Relaxed structures: P42/mnm IrO2(100) on P-1 CaGe2O5(100)

5 cells of IrO2(100) on 2 of CaGe2O5(100), with [011] along [010]; the film is strained by +2.9% and +0.8% in the plane and −2.6% along its normal. The learned potential PET-MAD placed the film on the substrate, for up to three pairs of terminations. DFT then relaxed up to 6 Å on each side of the interface, with the rest of the substrate held and the rest of the film rigid, and the same atoms of each slab alone.

The interface (16 Ca, 32 Ge, 30 Ir and 140 O atoms), relaxed in r2SCAN+rVV10:
218
Lattice="5.5257 0 0 1.9966 13.2537 0 0 0 48" pbc="T T F"
O 1.32 3.694 7.101
O 5.081 10.321 7.101
O 4.078 3.582 7.431
O 2.313 10.208 7.431
Ge 5.534 4.229 8.052
Ge 3.769 10.856 8.052
O 2.354 1.648 8.26
Ge 2.589 3.424 8.33
O 6.115 8.275 8.26
Ge 6.35 10.05 8.33
O 5.281 5.9 8.445
O 3.517 12.527 8.445
O 2.255 5.273 8.943
O 6.016 11.9 8.943
Ge 3.033 0.192 8.968
Ge 1.269 6.819 8.968
O 4.694 0.945 9.401
O 2.929 7.571 9.401
O 5.875 3.546 9.773
O 4.11 10.173 9.773
O 3.219 3.349 10.191
O 6.98 9.976 10.191
Ge 4.68 2.384 10.341
Ge 2.916 9.011 10.341
Ca 3.963 5.775 10.382
Ca 2.198 12.402 10.382
O 2.357 0.457 10.708
O 6.118 7.083 10.708
O 5.194 1.865 11.931
O 3.429 8.492 11.931
Ca 1.792 2.978 12.024
Ca 5.553 9.605 12.024
O 2.409 5.357 12.241
O 6.17 11.984 12.241
Ge 0.968 6.347 12.252
Ge 4.729 12.974 12.252
O 5.085 5.354 12.475
O 3.32 11.981 12.475
O 2.867 1.052 13.368
O 3.597 3.455 13.411
O 6.628 7.679 13.368
O 1.832 10.082 13.411
Ge 4.53 1.932 13.751
Ge 3.648 5.246 13.751
Ge 2.765 8.559 13.751
Ge 1.883 11.872 13.751
O 5.463 0.409 14.092
O 0.668 2.812 14.135
O 3.699 7.036 14.092
O 4.429 9.439 14.135
O 2.211 5.137 15.028
O 5.972 11.764 15.028
O 4.893 5.123 15.239
O 3.128 11.75 15.239
Ge 0.804 4.127 15.289
Ge 4.566 10.754 15.289
Ca 1.724 0.932 15.428
Ca 5.485 7.559 15.428
O 3.942 2.108 15.619
O 2.177 8.735 15.619
O 1.179 3.321 16.817
O 4.94 9.948 16.817
Ca 3.396 4.497 17.007
Ca 7.157 11.124 17.007
Ge 4.316 1.302 17.147
Ge 2.551 7.929 17.147
O 0.227 0.306 17.197
O 3.989 6.933 17.197
O 2.909 0.292 17.408
O 1.145 6.919 17.408
O 4.452 2.617 18.301
O 5.182 5.02 18.344
O 2.688 9.244 18.301
O 3.418 11.647 18.344
Ge 1.472 0.184 18.684
Ge 0.59 3.497 18.684
Ge 5.233 6.811 18.684
Ge 4.351 10.124 18.684
O 1.523 1.974 19.025
O 5.285 8.601 19.025
O 2.253 4.377 19.068
O 6.014 11.004 19.068
O 0.035 0.075 19.961
O 3.797 6.702 19.961
O 2.717 0.061 20.172
Ge 2.39 5.692 20.222
O 6.478 6.688 20.172
Ge 6.151 12.319 20.222
Ca 3.31 2.497 20.361
Ca 1.545 9.124 20.361
O 5.527 3.673 20.552
O 3.763 10.3 20.552
O 2.786 4.899 21.768
O 6.446 11.614 21.795
Ca 4.972 6.027 21.968
Ge 4.16 9.451 22.026
Ca 3.151 12.679 22.014
O 1.787 1.873 22.12
Ge 5.867 2.862 22.086
O 5.601 8.461 22.072
O 2.815 8.345 22.244
O 4.482 1.806 22.386
O 6.016 4.163 23.229
O 4.199 10.77 23.157
O 1.309 6.564 23.311
Ge 1.398 8.363 23.473
O 4.839 13.247 23.541
Ge 2.992 1.778 23.565
O 7.015 10.13 23.722
Ge 5.831 11.549 23.722
Ge 2.145 5.011 23.784
O 3.143 3.491 23.982
O 1.909 12.55 24.1
O 3.936 5.877 24.212
O 5.632 8.317 24.793
O 1.16 1.672 24.939
Ge 4.253 7.338 25.113
O 2.804 8.319 25.06
Ge 5.394 0.557 25.323
Ca 2.97 10.632 25.334
O 3.998 1.6 25.382
Ca 5.064 3.889 25.383
O 5.193 11.419 25.389
O 1.542 5.03 25.497
Ca 2.454 0.094 26.023
Ca 1.481 7.029 26.374
O 4.895 7.025 26.759
O 2.219 12.752 26.79
O 1.632 10.069 27.551
O 1.364 2.06 27.801
O 4.856 4.539 27.762
O 5.078 12.633 27.946
O 2.826 7.18 28.075
Ir 6.78 11.864 28.475
Ir 4.56 6.393 28.575
Ir 0.952 3.774 28.659
Ir 2.845 9.094 28.696
Ir 2.852 1.192 28.752
O 2.85 11 29.326
O 4.533 0.399 29.426
O 6.312 5.633 29.354
O 4.508 8.257 29.408
O 2.646 3.03 29.485
O 5.604 10.938 29.91
O 1.693 0.309 29.98
O 5.41 2.967 30.028
O 1.773 8.258 30.026
O 3.61 5.604 30.074
Ir 5.622 1.137 30.835
Ir 3.777 3.8 30.847
Ir 1.933 6.412 30.789
Ir 5.683 9.101 30.765
Ir 3.931 11.739 30.757
O 5.853 7.265 31.616
O 4.071 9.924 31.595
O 2.3 12.553 31.63
O 3.992 1.959 31.657
O 2.148 4.611 31.651
O 6.84 9.916 32.135
O 5.052 12.563 32.142
O 1.237 1.962 32.181
O 4.945 4.613 32.181
O 3.107 7.253 32.153
Ir 2.845 1.123 32.997
Ir 1.025 3.777 33.005
Ir 4.736 6.432 32.991
Ir 2.928 9.08 32.975
Ir 6.653 11.728 32.982
O 4.451 0.293 33.824
O 2.64 2.944 33.824
O 6.355 5.595 33.824
O 4.544 8.245 33.824
O 2.733 10.896 33.824
O 1.686 0.294 34.33
O 5.401 2.945 34.33
O 3.59 5.596 34.33
O 1.779 8.246 34.33
O 5.494 10.897 34.33
Ir 5.601 1.13 35.166
Ir 3.79 3.781 35.166
Ir 1.979 6.432 35.166
Ir 5.694 9.082 35.166
Ir 3.883 11.733 35.166
O 4.002 1.972 36.033
O 2.191 4.622 36.033
O 5.906 7.273 36.033
O 4.095 9.924 36.033
O 2.284 12.575 36.033
O 1.244 1.976 36.485
O 4.958 4.626 36.485
O 3.147 7.277 36.485
O 6.862 9.928 36.485
O 5.051 12.579 36.485
Ir 2.837 1.131 37.358
Ir 1.026 3.782 37.358
Ir 4.74 6.433 37.358
Ir 2.929 9.084 37.358
Ir 6.644 11.734 37.358
O 4.402 0.266 38.264
O 2.591 2.916 38.264
O 6.306 5.567 38.264
O 4.495 8.218 38.264
O 2.684 10.869 38.264
O 1.683 0.306 38.682
O 5.398 2.957 38.682
O 3.587 5.608 38.682
O 1.776 8.258 38.682
O 5.49 10.909 38.682
Ir 5.562 1.117 39.525
Ir 3.752 3.768 39.525
Ir 1.941 6.419 39.525
Ir 5.655 9.069 39.525
Ir 3.844 11.72 39.525
O 4.22 2.133 40.513
O 2.409 4.784 40.513
O 6.123 7.435 40.513
O 4.312 10.086 40.513
O 2.501 12.736 40.513

The slab of P-1 CaGe2O5(100) alone (16 Ca, 32 Ge and 80 O atoms), relaxed in r2SCAN+rVV10:
128
Lattice="5.5257 0 0 1.9966 13.2537 0 0 0 33.6" pbc="T T F"
O 1.32 3.694 7.057
O 5.081 10.321 7.057
O 4.078 3.582 7.388
O 2.313 10.208 7.388
Ge 5.534 4.229 8.008
Ge 3.769 10.856 8.008
O 2.354 1.648 8.217
O 6.115 8.275 8.217
Ge 2.589 3.424 8.287
Ge 6.35 10.05 8.287
O 5.281 5.9 8.402
O 3.517 12.527 8.402
Ge 3.033 0.192 8.925
O 2.255 5.273 8.9
Ge 1.269 6.819 8.925
O 6.016 11.9 8.9
O 4.694 0.945 9.358
O 2.929 7.571 9.358
O 5.875 3.546 9.729
O 4.11 10.173 9.729
O 3.219 3.349 10.148
O 6.98 9.976 10.148
Ge 4.68 2.384 10.297
Ca 3.963 5.775 10.339
Ge 2.916 9.011 10.297
Ca 2.198 12.402 10.339
O 2.357 0.457 10.665
O 6.118 7.083 10.665
O 5.194 1.865 11.887
O 3.429 8.492 11.887
Ca 1.792 2.978 11.981
Ca 5.553 9.605 11.981
O 2.409 5.357 12.198
Ge 0.968 6.347 12.209
O 6.17 11.984 12.198
Ge 4.729 12.974 12.209
O 5.085 5.354 12.431
O 3.32 11.981 12.431
O 2.867 1.052 13.325
O 6.628 7.679 13.325
O 3.597 3.455 13.367
O 1.832 10.082 13.367
Ge 4.53 1.932 13.708
Ge 3.648 5.246 13.708
Ge 2.765 8.559 13.708
Ge 1.883 11.872 13.708
O 5.463 0.409 14.049
O 3.699 7.036 14.049
O 0.668 2.812 14.092
O 4.429 9.439 14.092
O 2.211 5.137 14.985
O 5.972 11.764 14.985
Ge 0.804 4.127 15.246
O 4.893 5.123 15.196
Ge 4.566 10.754 15.246
O 3.128 11.75 15.196
Ca 1.724 0.932 15.385
Ca 5.485 7.559 15.385
O 3.942 2.108 15.576
O 2.177 8.735 15.576
O 1.179 3.321 16.774
O 4.94 9.948 16.774
Ca 3.396 4.497 16.964
Ca 7.157 11.124 16.964
Ge 4.316 1.302 17.104
Ge 2.551 7.929 17.104
O 0.227 0.306 17.153
O 3.989 6.933 17.153
O 2.909 0.292 17.364
O 1.145 6.919 17.364
O 4.452 2.617 18.258
O 5.182 5.02 18.3
O 2.688 9.244 18.258
O 3.418 11.647 18.3
Ge 1.472 0.184 18.641
Ge 0.59 3.497 18.641
Ge 5.233 6.811 18.641
Ge 4.351 10.124 18.641
O 1.523 1.974 18.982
O 2.253 4.377 19.025
O 5.285 8.601 18.982
O 6.014 11.004 19.025
O 0.035 0.075 19.918
O 3.797 6.702 19.918
O 2.717 0.061 20.129
O 6.478 6.688 20.129
Ge 2.39 5.692 20.179
Ge 6.151 12.319 20.179
Ca 3.31 2.497 20.318
Ca 1.545 9.124 20.318
O 5.527 3.673 20.509
O 3.763 10.3 20.509
O 2.737 4.911 21.716
O 6.498 11.538 21.716
Ca 4.991 6.057 21.89
Ca 3.226 12.683 21.89
Ge 5.904 2.866 22.024
Ge 4.139 9.493 22.024
O 1.821 1.882 22.092
O 5.582 8.509 22.092
O 4.523 1.825 22.305
O 2.758 8.451 22.305
O 6.035 4.183 23.16
O 4.271 10.81 23.16
O 1.227 6.62 23.319
O 4.989 13.247 23.319
Ge 3.074 1.785 23.548
Ge 1.31 8.412 23.549
Ge 2.159 5.05 23.659
Ge 5.92 11.677 23.659
O 3.215 3.544 23.854
O 3.835 5.994 23.908
O 6.976 10.171 23.854
O 2.07 12.621 23.908
O 1.719 1.661 24.91
O 5.48 8.288 24.91
Ge 0.315 0.62 25.115
Ge 4.077 7.247 25.115
O 4.412 1.656 25.223
Ca 4.937 4.186 25.184
O 2.648 8.283 25.223
Ca 3.173 10.813 25.183
O 1.585 5.036 25.398
O 5.346 11.663 25.398
Ca 2.961 0.254 26.366
Ca 1.197 6.881 26.366
O 4.507 6.329 26.547
O 2.743 12.956 26.547
